Relaxed point defects in Mg3CdTe4 (P-43m)

Each is one defect in a periodic cell, named by the atoms that it adds and removes. Nearby atoms may have rearranged, and its site needn't be the most stable one. Unless it was free, the lattice is the bulk crystal's, which may come from another functional.

One Cd vacancy (Cd11Mg36Te48, charge -2), relaxed in r2SCAN+rVV10:
95
Lattice="6.458 12.9161 6.458 6.458 6.458 -12.9161 -6.458 12.9161 -6.458" pbc="T T T"
Te 1.49 20.868 -17.876
Mg 3.13 19.45 -16.236
Te 1.634 17.734 -14.567
Mg 3.213 16.151 -12.931
Cd -0.012 19.363 -12.949
Mg 3.23 22.602 -12.929
Te 4.825 11.252 -11.284
Te 1.636 14.549 -11.276
Te -1.641 17.738 -11.284
Te 4.828 17.732 -11.283
Te 1.63 21.001 -11.286
Te 4.83 24.199 -11.292
Mg 6.542 9.597 -9.775
Mg 6.379 29.144 -9.773
Mg 3.244 12.89 -9.708
Mg -0.03 16.118 -9.677
Mg 6.489 16.161 -9.673
Mg 3.228 19.367 -9.687
Mg 0 22.601 -9.686
Mg 6.476 22.609 -9.693
Mg 3.24 25.843 -9.688
Te 4.821 8.093 -8.118
Te 1.63 11.281 -8.096
Te 8.087 11.268 -8.109
Te -1.675 14.546 -8.101
Te 4.825 14.55 -8.104
Te 1.622 17.733 -8.095
Te 8.131 17.742 -8.098
Te 4.833 21.002 -8.099
Te 1.635 24.202 -8.094
Te 8.108 24.191 -8.088
Te 4.834 27.48 -8.102
Mg 9.778 22.516 -6.552
Mg 3.237 9.668 -6.48
Cd -0.05 12.905 -6.475
Cd 6.485 12.921 -6.466
Mg 3.232 16.14 -6.461
Cd 6.515 19.38 -6.461
Mg 3.239 22.601 -6.456
Cd 6.455 25.827 -6.471
Mg -3.329 16.05 -6.375
Mg 9.788 16.236 -6.375
Cd -0.011 19.372 -6.438
Te 11.425 17.872 -4.954
Te 1.634 8.095 -4.822
Te -1.668 11.277 -4.83
Te 4.826 11.282 -4.834
Te 1.624 14.541 -4.838
Te 8.114 14.563 -4.836
Te -1.656 17.722 -4.837
Te 4.837 17.743 -4.837
Te 1.632 21.014 -4.824
Te 8.131 21.012 -4.822
Te 4.821 24.204 -4.822
Mg 9.782 19.285 -3.318
Mg 6.469 22.585 -3.256
Mg 3.202 6.433 -3.216
Mg -0.025 9.699 -3.25
Mg 3.228 12.917 -3.236
Mg -0.015 16.143 -3.235
Mg 6.481 16.15 -3.231
Mg -3.21 19.379 -3.214
Mg 3.238 19.38 -3.236
Mg 0.091 22.684 -3.153
Mg 3.139 25.735 -3.158
Te -1.652 14.537 -1.653
Te 1.628 4.793 -1.637
Te -1.638 8.089 -1.639
Te 4.815 8.09 -1.64
Te 1.633 11.277 -1.639
Te 4.828 14.552 -1.643
Te 1.629 17.742 -1.642
Te 8.108 17.753 -1.644
Te -1.635 21.036 -1.646
Te 4.819 21.021 -1.639
Te 1.503 24.324 -1.514
Mg 3.143 22.684 -0.098
Cd -0.002 6.427 -0.003
Mg 3.243 9.702 0.019
Cd 0 12.935 -0.003
Cd 6.461 12.923 0.035
Mg 9.669 16.127 0.001
Mg 3.231 16.154 0.001
Cd 0.003 19.421 -0.006
Cd 6.452 19.374 -0.016
Te 1.638 8.087 1.632
Te 1.654 14.543 1.639
Te 4.835 17.736 1.635
Te 1.642 21.034 1.632
Te 4.829 11.281 1.651
Te 8.095 14.555 1.656
Mg 3.214 19.378 3.205
Mg 3.327 13.005 3.31
Mg 6.366 16.061 3.304
Te 4.965 14.418 4.953
